Relaxed structures from a DFT study of an O vacancy near the interface of amorphous Al2O3 on amorphous InGaZn4O7

They can include metastable forms and reference structures, such as a clean host or a free molecule. Learned potentials proposed many of the starting structures, and made any amorphous part.

A reaction's end (Al52Ga11HIn11O154Zn44, charge +1), relaxed in r2SCAN:
273
Lattice="11 0 0 0 11 0 0 0 25.5228" pbc="T T T"
O 2.182 0.313 0.001
Al 3.631 1.335 0.048
Zn 3.586 4.394 0.046
Zn 0.56 1.329 0.208
O 5.598 3.972 0.16
Al 10.646 4.588 0.342
Zn 2.287 6.925 0.325
O 8.541 7.625 0.263
Zn 5.08 8.624 0.368
Ga 6.672 0.462 0.528
In 7.348 5.678 0.507
Zn 10.537 7.904 0.455
O 7.024 9.682 0.609
O 3.205 8.812 0.781
Zn 8.622 2.319 1.423
O 2.986 5.585 1.446
O 5.99 7.136 1.401
O 3.977 1.879 1.702
O 10.425 1.565 1.844
O 6.896 1.381 2.121
O 7.771 4.059 2.06
O 0.86 7.611 2.126
In 7.733 8.365 2.145
O 10.766 4.529 2.151
In 5.697 3.187 2.299
Zn 4.437 6.51 2.41
Zn 1.337 5.712 2.577
Zn 2.395 8.909 2.617
H 8.351 6.642 2.83
Zn 10.736 10.88 2.785
O 9.56 9.306 2.926
O 1.686 10.678 3.026
Ga 3.056 0.96 3.054
Zn 0.329 2.78 3.172
O 4.885 4.876 3.339
In 8.964 4.816 3.649
O 3.81 7.919 3.625
O 6.966 9.572 3.63
Zn 10.65 7.82 3.677
O 2.169 2.455 3.78
O 4.421 10.995 3.813
Zn 6.329 0.631 3.856
O 5.526 2.514 4.391
O 1.974 5.487 4.433
Zn 5.274 8.973 4.455
Ga 8.653 10.015 4.574
O 10.214 3.366 4.716
In 3.421 3.857 4.692
O 10.286 0.156 4.764
Zn 5.753 5.763 4.854
O 9.989 6.294 4.866
O 0.988 8.404 4.976
Zn 2.653 7.307 5.108
O 7.683 0.424 5.348
O 7.6 5.049 5.285
Zn 1.017 10.359 5.291
O 6.37 7.406 5.571
Zn 4.331 0.555 5.693
In 0.399 4.854 5.733
O 8.994 8.612 5.712
Zn 9.454 1.576 5.908
Ga 8.144 6.892 5.916
O 4.669 4.669 6.101
O 2.481 0.286 6.17
In 6.471 3.247 6.191
O 5.074 9.78 6.208
O 1.871 3.613 6.64
In 10.754 8.003 6.729
O 3.314 7.744 6.855
Zn 6.664 10.813 6.922
O 5.427 1.472 7.043
Zn 1.565 1.682 7.03
O 8.222 2.471 7.13
Zn 5.406 8.183 7.273
O 0.598 6.18 7.406
Zn 2.881 9.628 7.397
O 0.808 9.592 7.454
O 10.74 1.522 7.565
O 8.834 6.962 7.709
Zn 4.705 5.124 7.99
O 6.269 4.038 8.212
Zn 2.389 6.802 8.225
O 6.781 9.588 8.408
Zn 9.729 2.894 8.525
Ga 2.002 3.858 8.514
O 5.633 6.757 8.54
Zn 4.266 1.209 8.583
Zn 0.084 10.911 8.658
Zn 7.024 2.351 8.788
O 2.588 2.14 8.881
Zn 7.302 5.621 8.895
Zn 10.265 5.737 8.947
O 3.883 10.321 8.924
O 3.139 5.145 9.128
In 8.374 8.531 9.228
O 8.81 4.489 9.324
O 0.416 4.033 9.394
O 9.557 10.177 9.677
O 2.339 7.769 9.827
O 5.725 1.397 9.934
O 8.593 2.059 10.059
Zn 5.706 10.232 10.064
O 10.425 7.183 10.226
O 1.189 0.004 10.269
O 7.542 7.062 10.432
Zn 5.533 7.283 10.401
In 2.859 9.627 10.687
Ga 8.581 0.39 10.812
In 2.175 1.723 10.988
Ga 1.071 7.29 11.039
Ga 8.443 3.69 11.101
Zn 3.472 5.126 11.232
O 4.774 8.846 11.239
O 6.619 3.927 11.318
O 7.233 10.296 11.285
Ga 5.433 2.49 11.379
Zn 0.429 4.411 11.366
Zn 10.811 10.025 11.427
O 3.729 3.205 11.502
O 3.517 0.328 11.799
O 9.626 4.953 11.824
Zn 8.99 6.947 11.754
O 4.948 6.148 11.943
O 1.705 5.794 12.022
O 1.204 8.83 12.036
O 9.77 0.439 12.197
O 0.732 2.678 12.152
O 9.414 8.655 12.636
Zn 6.478 5.31 12.763
O 8.455 2.659 12.863
Zn 4.741 7.851 12.98
Zn 7.754 9.586 13.012
O 5.659 1.625 13.104
Ga 10.188 2.006 13.135
Al 4.143 0.538 13.405
O 8.012 6.234 13.598
Zn 0.02 8.585 13.685
Zn 9.674 5.277 13.787
O 3.012 7.537 13.865
Zn 4.311 3.279 14.038
Al 2.002 6.081 14.014
Ga 7.117 2.43 14.101
Zn 1.581 2.683 14.141
O 6.352 8.322 14.091
O 2.716 4.435 14.207
O 0.214 6.666 14.21
O 3.211 1.672 14.27
O 6.182 4.077 14.317
O 4.235 9.984 14.318
O 0.22 1.239 14.399
O 10.509 3.711 14.383
O 7.213 10.64 14.585
O 1.241 9.619 14.829
Al 2.864 8.922 14.932
Al 7.58 7.311 14.961
Al 5.794 9.758 15.237
Al 0.367 10.993 15.544
O 7.796 1.892 15.749
O 9.059 7.815 15.834
O 9.711 10.418 15.945
Al 8.129 0.184 15.962
Al 5.888 4.775 16.044
O 4.341 5.699 15.991
O 1.815 6.018 15.973
Al 0.17 6.714 16.042
O 4.582 3.251 16.137
Al 10.743 3.76 16.105
Al 2.954 4.441 16.125
O 1.484 3.253 16.244
O 6.828 6.367 16.222
O 5.322 0.16 16.537
O 10.094 5.407 16.572
O 3.188 8.419 16.583
O 6.376 8.9 16.685
O 7.381 4.144 16.975
Al 9.729 8.965 16.966
O 0.903 0.521 17.054
Al 4.824 1.784 17.083
O 0.329 8.192 17.065
O 9.841 2.845 17.241
Al 3.498 6.5 17.387
Al 1.604 1.991 17.514
Al 7.945 2.52 17.522
Al 8.529 5.369 17.518
O 7.73 0.028 17.715
Al 6.415 7.457 17.783
Al 1.92 8.658 17.818
O 3.275 1.532 17.924
O 3.054 4.732 17.911
Al 6.073 10.246 17.958
O 6.146 2.324 18.198
O 5.013 6.559 18.42
O 7.77 6.595 18.562
O 2.409 7.199 18.619
O 9.468 9.432 18.668
O 2.206 10.034 18.845
O 1.08 2.931 18.916
O 8.767 1.901 19.107
Al 10.183 3.066 19.099
O 9.167 4.574 19.079
O 5.978 8.823 19.064
Al 8.927 0.139 19.24
Al 3.313 0.348 19.244
O 5.071 0.117 19.317
Al 2.487 4.175 19.452
Al 5.718 3.09 19.711
O 3.912 3.097 20.082
O 6.437 4.683 20.052
O 1.127 5.278 20.073
Al 8.179 5.616 20.134
Al 5.18 5.931 20.061
Al 9.989 8.508 20.067
O 0.715 8.402 20.161
O 10.672 0.238 20.275
Al 2.01 6.954 20.325
Al 1.181 10.133 20.425
O 9.319 6.997 20.463
Al 5.022 8.652 20.549
O 3.561 5.581 20.631
O 7.75 10.798 20.569
Al 6.091 0.333 20.836
O 2.445 0.422 20.801
O 10.52 3.012 20.952
O 3.294 8.344 20.974
O 5.866 2.05 21.139
O 5.844 7.166 21.171
Al 0.57 4.337 21.425
Al 10.74 1.411 21.681
O 9.513 9.175 21.666
O 5.299 9.978 21.665
Al 4.202 2.607 21.821
O 8.386 5.517 22.007
O 2.185 3.74 22.061
O 1.818 6.631 22.14
Al 9.026 7.271 22.19
Al 8.387 10.459 22.248
O 0.953 10.052 22.378
Al 3.273 5.335 22.494
Al 2.345 0.306 22.596
O 9.243 1.089 22.553
Al 2.955 8.072 22.741
O 3.95 1.14 22.799
O 4.68 4.056 22.783
O 6.838 0.303 23.027
O 1.06 1.605 22.966
O 10.797 4.786 22.979
Al 5.952 7.228 23.04
O 7.638 7.892 23.036
O 4.193 6.834 23.151
Al 8.966 4.543 23.312
O 10.423 7.473 23.293
O 7.552 3.342 23.372
Al 10.607 9.293 23.381
Al 5.076 10.56 23.392
O 3.26 9.835 23.504
Al 7.907 1.629 23.568
Al 0.81 6.346 23.66
Al 1.65 3.261 23.794
Al 6.024 4.17 23.907
O 8.951 9.9 23.932
O 2.285 5.093 24.1
O 6.491 5.84 24.09
O 5.764 8.85 24.102
O 1.923 7.861 24.227
Al 7.707 8.824 24.59
O 3.046 2.742 24.778
Al 2.117 9.56 25.017
O 5.065 0.391 25.112
O 0.409 3.17 25.146
O 9.04 4.716 25.103
O 0.29 9.53 25.106
O 8.028 1.466 25.296
O 0.34 6.143 25.443

A reaction's end (Al52Ga11HIn11O154Zn44, charge +1), relaxed in r2SCAN:
273
Lattice="11 0 0 0 11 0 0 0 25.5228" pbc="T T T"
Al 3.592 1.344 0.007
O 5.412 3.742 0.033
Zn 0.578 1.357 0.221
Al 10.713 4.577 0.307
Zn 2.299 6.943 0.335
O 8.595 7.705 0.312
Zn 5.085 8.646 0.343
In 7.46 5.823 0.371
Ga 6.617 0.515 0.493
Zn 10.609 7.897 0.456
O 7.011 9.739 0.549
O 3.228 8.832 0.756
Zn 8.651 2.217 1.405
O 3.096 5.61 1.4
O 6.102 7.195 1.422
O 7.57 3.986 1.596
O 3.919 1.853 1.679
O 10.432 1.549 1.869
O 6.867 1.388 2.109
O 0.039 4.439 2.053
O 0.95 7.592 2.094
In 7.732 8.529 2.099
In 5.588 3.17 2.181
H 7.937 4.409 2.415
Zn 4.512 6.536 2.403
Zn 1.461 5.665 2.58
Zn 2.437 8.934 2.608
Zn 10.75 10.872 2.82
O 9.576 9.248 2.955
O 1.69 10.685 2.989
Ga 3.032 0.969 3.07
Zn 0.332 2.843 3.198
O 5.005 4.907 3.313
Zn 10.774 7.805 3.647
O 3.856 7.953 3.597
O 6.975 9.609 3.646
O 4.423 0.047 3.842
O 2.198 2.468 3.831
Zn 6.322 0.712 3.895
In 9.012 4.969 4.065
O 5.546 2.584 4.386
O 2.147 5.495 4.438
Zn 5.264 9.03 4.481
Ga 8.641 10.019 4.614
In 3.549 3.834 4.675
O 10.262 0.14 4.779
O 10.329 3.382 4.865
Zn 5.84 5.768 4.86
O 10.321 6.354 4.953
O 1.065 8.458 4.96
Zn 2.723 7.35 5.107
O 7.682 0.454 5.362
Zn 0.97 10.365 5.376
O 6.201 7.488 5.603
Zn 4.284 0.567 5.73
O 7.639 5.249 5.71
O 8.926 8.582 5.721
In 0.61 4.856 5.784
Zn 9.479 1.623 5.92
O 4.737 4.697 6.117
O 2.446 0.287 6.23
Ga 7.887 7.09 6.235
O 5.082 9.848 6.229
In 6.46 3.281 6.279
O 2.014 3.614 6.715
In 10.734 7.915 6.655
O 3.284 7.784 6.898
Zn 6.664 10.862 6.944
O 5.399 1.512 7.054
Zn 1.578 1.723 7.074
O 8.208 2.465 7.166
Zn 5.283 8.28 7.354
O 0.721 9.554 7.439
O 0.63 6.168 7.491
Zn 2.767 9.641 7.459
O 10.748 1.532 7.584
O 8.846 7.099 7.85
Zn 4.724 5.174 7.998
O 6.239 4.033 8.325
Zn 2.376 6.815 8.272
O 6.774 9.63 8.431
Zn 9.748 2.911 8.541
O 5.665 6.802 8.544
Zn 4.272 1.195 8.603
Ga 2.056 3.866 8.587
Zn 0.077 10.902 8.659
Zn 7.038 2.346 8.835
O 2.616 2.141 8.944
O 3.87 10.307 8.928
Zn 7.297 5.606 8.988
Zn 10.289 5.761 8.998
O 3.181 5.17 9.177
O 8.841 4.5 9.341
O 0.45 4.023 9.433
In 8.337 8.599 9.359
O 9.584 10.205 9.721
O 2.37 7.772 9.879
O 5.736 1.375 9.965
O 8.612 2.065 10.085
Zn 5.711 10.252 10.093
O 1.201 0 10.27
O 10.457 7.169 10.31
Zn 5.528 7.292 10.417
O 7.535 7.051 10.496
In 2.872 9.635 10.715
Ga 8.611 0.407 10.853
In 2.175 1.72 11.017
Ga 8.466 3.689 11.126
Ga 1.103 7.297 11.095
O 6.639 3.929 11.329
Zn 3.491 5.128 11.255
O 4.795 8.866 11.259
O 7.296 10.232 11.258
Ga 5.448 2.496 11.391
Zn 0.449 4.415 11.393
Zn 10.835 10.034 11.449
O 3.75 3.209 11.561
O 3.529 0.336 11.814
Zn 9.018 6.939 11.788
O 9.644 4.94 11.852
O 4.961 6.155 11.957
O 1.729 5.79 12.056
O 1.229 8.849 12.076
O 9.79 0.442 12.242
O 0.75 2.681 12.181
O 9.433 8.656 12.66
Zn 6.498 5.321 12.762
O 8.464 2.649 12.87
Zn 4.752 7.852 12.992
Zn 7.773 9.571 13.024
O 5.684 1.609 13.103
Ga 10.203 2.02 13.169
Al 4.166 0.539 13.416
O 8.026 6.231 13.611
Zn 0.031 8.594 13.713
Zn 9.687 5.282 13.81
O 3.022 7.535 13.868
Zn 4.32 3.289 14.008
Al 2.017 6.078 14.02
Ga 7.124 2.431 14.103
O 6.361 8.313 14.095
Zn 1.611 2.671 14.155
O 2.727 4.43 14.216
O 0.228 6.666 14.218
O 3.244 1.669 14.294
O 6.189 4.076 14.308
O 4.248 9.977 14.31
O 0.248 1.243 14.418
O 10.509 3.703 14.387
O 7.221 10.63 14.58
Al 2.877 8.924 14.929
O 1.258 9.625 14.851
Al 7.587 7.309 14.968
Al 5.803 9.752 15.234
Al 0.378 10.996 15.561
O 7.807 1.883 15.742
O 9.061 7.813 15.833
O 9.722 10.41 15.935
Al 8.141 0.176 15.95
Al 5.896 4.765 16.036
O 4.361 5.702 15.981
O 1.833 6.016 15.975
Al 0.188 6.703 16.047
O 4.597 3.253 16.131
Al 10.755 3.757 16.103
Al 2.976 4.434 16.122
O 1.496 3.255 16.243
O 6.855 6.353 16.232
O 5.333 0.152 16.522
O 10.099 5.404 16.562
O 3.21 8.416 16.574
O 6.377 8.887 16.679
O 7.386 4.133 16.962
Al 9.737 8.959 16.958
O 0.883 0.529 17.079
Al 4.831 1.777 17.065
O 0.336 8.186 17.056
O 9.849 2.834 17.225
Al 3.514 6.499 17.375
Al 1.609 1.995 17.515
Al 7.951 2.514 17.509
Al 8.518 5.377 17.495
O 7.738 0.011 17.698
Al 6.427 7.457 17.786
Al 1.93 8.649 17.796
O 3.279 1.519 17.899
O 3.077 4.73 17.901
Al 6.081 10.239 17.945
O 6.155 2.309 18.182
O 5.022 6.564 18.417
O 7.78 6.596 18.565
O 2.419 7.196 18.599
O 9.464 9.412 18.657
O 2.206 10.024 18.818
O 1.086 2.937 18.911
O 9.162 4.563 19.05
O 8.771 1.89 19.085
Al 10.18 3.061 19.07
O 6.001 8.821 19.061
Al 8.931 0.127 19.215
Al 3.314 0.333 19.215
O 5.071 0.107 19.292
Al 2.504 4.183 19.443
Al 5.724 3.082 19.69
O 3.92 3.086 20.046
O 6.443 4.674 20.032
O 1.13 5.294 20.028
Al 9.984 8.479 20.05
Al 8.185 5.596 20.121
Al 5.191 5.925 20.053
O 0.712 8.395 20.136
O 10.663 0.226 20.249
Al 2.009 6.959 20.299
Al 1.177 10.124 20.395
O 9.347 6.956 20.462
Al 5.034 8.643 20.536
O 7.748 10.802 20.541
O 3.566 5.572 20.603
Al 6.09 0.33 20.806
O 2.446 0.406 20.769
O 10.499 3.02 20.917
O 3.306 8.338 20.945
O 5.866 2.042 21.119
O 5.864 7.16 21.168
Al 0.566 4.343 21.362
Al 10.727 1.416 21.632
O 9.475 9.146 21.639
O 5.306 9.976 21.643
Al 4.188 2.599 21.783
O 2.176 3.729 21.99
O 8.37 5.494 21.995
O 1.823 6.638 22.107
Al 9.03 7.245 22.185
Al 8.398 10.477 22.208
O 0.951 10.027 22.346
O 9.236 1.099 22.517
Al 3.269 5.322 22.456
Al 2.335 0.296 22.56
O 4.668 4.046 22.733
Al 2.957 8.067 22.712
O 3.941 1.137 22.769
O 1.05 1.59 22.883
O 10.816 4.783 22.919
O 6.838 0.298 23.011
Al 5.944 7.202 23.038
O 4.188 6.822 23.119
O 7.66 7.795 23.114
Al 8.998 4.515 23.274
O 10.436 7.465 23.268
O 7.56 3.34 23.381
Al 10.613 9.277 23.358
Al 5.063 10.569 23.359
Al 7.909 1.625 23.548
O 3.261 9.832 23.47
Al 0.829 6.344 23.631
Al 1.584 3.237 23.711
Al 5.983 4.107 23.902
O 8.957 9.905 23.887
O 2.261 5.068 24.039
O 6.398 5.795 24.119
O 5.77 8.846 24.072
O 1.947 7.852 24.209
Al 7.703 8.868 24.558
O 2.917 2.709 24.748
O 0.301 3.122 25.022
O 9.114 4.809 25.034
Al 2.122 9.555 24.988
O 5.027 0.391 25.08
O 0.294 9.511 25.075
O 8.028 1.435 25.271
O 0.382 6.149 25.413
O 2.159 0.297 25.492
Zn 3.525 4.38 25.483

A reaction's end (Al52Ga11HIn11O154Zn44, charge +1), relaxed in HSE06:
273
Lattice="11 0 0 0 11 0 0 0 25.5228" pbc="T T T"
Al 3.646 1.34 0.018
Zn 3.598 4.416 0.021
O 5.626 3.989 0.148
Zn 0.571 1.334 0.181
O 8.542 7.631 0.239
Al 10.671 4.589 0.321
Zn 5.096 8.624 0.345
Zn 2.241 6.978 0.369
Zn 10.531 7.908 0.39
Ga 6.685 0.466 0.509
In 7.369 5.685 0.492
O 7.035 9.687 0.585
O 3.224 8.839 0.756
Zn 8.637 2.32 1.412
O 3.002 5.604 1.419
O 6.013 7.139 1.382
O 4.002 1.878 1.674
O 10.442 1.562 1.827
O 6.906 1.383 2.101
O 7.81 4.08 2.066
O 10.81 4.523 2.123
O 0.914 7.611 2.082
In 7.744 8.372 2.112
In 5.741 3.197 2.263
Zn 4.445 6.524 2.384
Zn 1.365 5.703 2.582
Zn 2.42 8.941 2.595
H 8.378 6.663 2.805
Zn 10.754 10.881 2.782
O 9.566 9.308 2.889
Ga 3.068 0.979 3.023
O 1.706 10.708 2.967
Zn 0.336 2.788 3.149
O 4.909 4.879 3.294
Zn 10.676 7.822 3.611
O 3.818 7.933 3.608
O 6.967 9.562 3.595
In 9.003 4.844 3.656
O 4.418 0.053 3.84
O 2.198 2.474 3.763
Zn 6.323 0.665 3.863
O 5.61 2.569 4.355
O 2.046 5.474 4.428
Zn 5.295 8.965 4.451
Ga 8.636 9.991 4.536
In 3.472 3.859 4.625
O 10.22 3.354 4.699
O 10.254 0.128 4.752
Zn 5.769 5.718 4.829
O 10.17 6.246 4.755
O 0.986 8.413 4.949
Zn 2.658 7.332 5.091
O 7.68 0.387 5.348
O 7.648 5.147 5.287
Zn 0.936 10.334 5.359
O 6.244 7.396 5.588
O 8.964 8.517 5.602
Zn 4.239 0.471 5.732
In 0.452 4.823 5.693
Zn 9.42 1.557 5.907
Ga 7.994 6.938 5.966
O 4.676 4.631 6.081
O 2.401 0.241 6.237
In 6.434 3.214 6.211
O 5.089 9.77 6.197
In 10.708 7.908 6.632
O 1.847 3.6 6.673
O 3.238 7.757 6.877
Zn 6.628 10.822 6.921
O 5.361 1.466 7.019
Zn 1.531 1.69 7.065
O 8.175 2.454 7.129
Zn 5.287 8.193 7.295
O 0.546 6.142 7.397
O 0.667 9.522 7.441
Zn 2.725 9.599 7.485
O 10.696 1.492 7.574
O 8.772 7.003 7.702
Zn 4.692 5.135 7.972
O 6.256 4.05 8.204
Zn 2.319 6.781 8.238
O 6.761 9.633 8.441
Zn 9.7 2.874 8.536
Ga 1.984 3.85 8.538
O 5.613 6.766 8.545
Zn 4.238 1.187 8.589
Zn 0.023 10.87 8.665
Zn 7.001 2.38 8.823
O 2.562 2.133 8.903
Zn 7.293 5.627 8.899
O 3.834 10.303 8.927
Zn 10.263 5.718 8.976
O 3.124 5.143 9.113
In 8.33 8.543 9.209
O 8.794 4.482 9.332
O 0.406 4.022 9.423
O 9.51 10.158 9.71
O 2.311 7.781 9.826
O 5.691 1.406 9.938
O 8.569 2.057 10.077
Zn 5.698 10.248 10.1
O 10.437 7.145 10.262
O 1.173 10.982 10.255
O 7.539 7.082 10.427
Zn 5.524 7.278 10.413
In 2.846 9.621 10.705
Ga 8.569 0.394 10.843
In 2.148 1.7 10.993
Ga 8.432 3.682 11.121
Ga 1.078 7.281 11.062
O 4.757 8.845 11.242
O 6.61 3.905 11.343
Zn 3.471 5.109 11.258
O 7.2 10.356 11.348
Ga 5.408 2.48 11.398
Zn 0.419 4.403 11.399
Zn 10.792 9.999 11.425
O 3.707 3.187 11.488
O 3.486 0.321 11.82
O 9.608 4.937 11.844
Zn 8.986 6.955 11.754
O 1.708 5.788 12.039
O 4.949 6.147 11.954
O 1.202 8.825 12.047
O 9.79 0.447 12.19
O 0.734 2.663 12.166
O 9.418 8.661 12.648
Zn 6.471 5.297 12.788
O 8.455 2.642 12.887
Zn 4.736 7.856 12.992
Zn 7.755 9.587 13.033
O 5.638 1.63 13.125
Ga 10.19 1.997 13.149
Al 4.125 0.537 13.42
O 8.005 6.242 13.611
Zn 0.028 8.582 13.703
Zn 9.669 5.285 13.806
O 3.009 7.542 13.885
Al 2.01 6.081 14.043
Ga 7.115 2.418 14.12
Zn 4.312 3.26 14.094
O 6.351 8.332 14.101
Zn 1.575 2.685 14.16
O 2.723 4.436 14.227
O 0.224 6.668 14.232
O 3.2 1.666 14.288
O 6.184 4.065 14.34
O 4.232 9.988 14.338
O 0.203 1.247 14.43
O 10.52 3.722 14.397
O 7.216 10.647 14.608
O 1.242 9.63 14.85
Al 7.571 7.317 14.976
Al 2.86 8.926 14.953
Al 5.797 9.766 15.25
Al 0.368 0.001 15.57
O 7.798 1.888 15.77
O 9.047 7.821 15.847
Al 8.127 0.181 15.986
O 4.341 5.691 16.004
O 1.821 6.016 15.988
O 9.713 10.42 15.964
Al 10.755 3.769 16.114
Al 2.957 4.443 16.144
Al 5.891 4.775 16.061
Al 0.183 6.712 16.059
O 4.59 3.247 16.167
O 6.81 6.372 16.224
O 1.491 3.26 16.26
O 5.332 0.163 16.553
O 10.102 5.414 16.582
O 3.183 8.414 16.596
O 6.374 8.9 16.691
O 7.39 4.153 16.982
Al 9.729 8.963 16.973
O 0.904 0.539 17.072
Al 4.839 1.781 17.112
O 0.328 8.189 17.073
O 9.845 2.871 17.251
Al 3.502 6.499 17.396
Al 1.615 2.001 17.531
Al 7.957 2.532 17.529
Al 8.549 5.358 17.537
O 7.735 0.014 17.731
Al 6.42 7.453 17.783
Al 1.918 8.651 17.831
O 3.283 1.529 17.938
O 3.061 4.735 17.924
Al 6.082 10.241 17.965
O 6.164 2.332 18.213
O 5.017 6.562 18.424
O 7.776 6.588 18.559
O 2.412 7.193 18.624
O 9.482 9.434 18.673
O 2.213 10.031 18.845
O 1.089 2.941 18.926
O 8.786 1.896 19.097
Al 10.193 3.068 19.104
O 9.173 4.574 19.095
O 5.986 8.819 19.065
Al 8.938 0.137 19.241
Al 3.323 0.338 19.244
O 5.081 0.115 19.317
Al 2.502 4.183 19.467
Al 5.73 3.097 19.721
O 3.929 3.105 20.086
O 6.445 4.69 20.058
O 1.141 5.28 20.081
Al 8.184 5.626 20.138
Al 5.189 5.935 20.061
Al 10.004 8.515 20.069
O 0.729 8.406 20.159
O 10.681 0.238 20.272
Al 2.026 6.954 20.329
Al 1.19 10.137 20.425
O 9.314 7.014 20.458
Al 5.037 8.653 20.547
O 3.573 5.581 20.63
O 7.763 10.802 20.57
Al 6.105 0.337 20.836
O 2.455 0.42 20.796
O 10.531 3.008 20.952
O 3.313 8.339 20.97
O 5.874 2.051 21.141
O 5.857 7.168 21.165
Al 0.585 4.329 21.422
Al 10.756 1.407 21.676
O 9.533 9.182 21.666
O 5.313 9.982 21.657
Al 4.209 2.612 21.821
O 2.205 3.737 22.045
O 8.409 5.524 22.003
O 1.839 6.636 22.134
Al 9.043 7.275 22.186
Al 8.403 10.464 22.243
O 0.962 10.067 22.369
Al 3.286 5.335 22.486
Al 2.356 0.311 22.588
O 9.259 1.09 22.551
Al 2.979 8.065 22.735
O 3.958 1.143 22.793
O 4.696 4.056 22.784
O 6.853 0.307 23.013
O 1.076 1.613 22.95
O 10.812 4.787 22.968
Al 5.97 7.228 23.027
O 7.652 7.898 23.02
O 4.214 6.827 23.142
Al 8.986 4.549 23.306
O 10.444 7.476 23.281
O 7.574 3.349 23.363
Al 10.621 9.297 23.358
Al 5.087 10.562 23.378
O 3.276 9.833 23.481
Al 7.92 1.634 23.553
Al 0.837 6.346 23.648
Al 1.667 3.267 23.78
Al 6.047 4.178 23.895
O 8.964 9.901 23.921
O 2.292 5.09 24.078
O 6.516 5.845 24.078
O 5.779 8.851 24.081
O 1.946 7.861 24.215
Al 7.712 8.83 24.569
O 3.06 2.755 24.769
Al 2.134 9.567 24.986
O 5.08 0.395 25.092
O 0.423 3.173 25.122
O 9.057 4.719 25.096
O 0.308 9.533 25.076
O 8.032 1.476 25.28
O 0.345 6.148 25.419
O 2.195 0.323 25.473
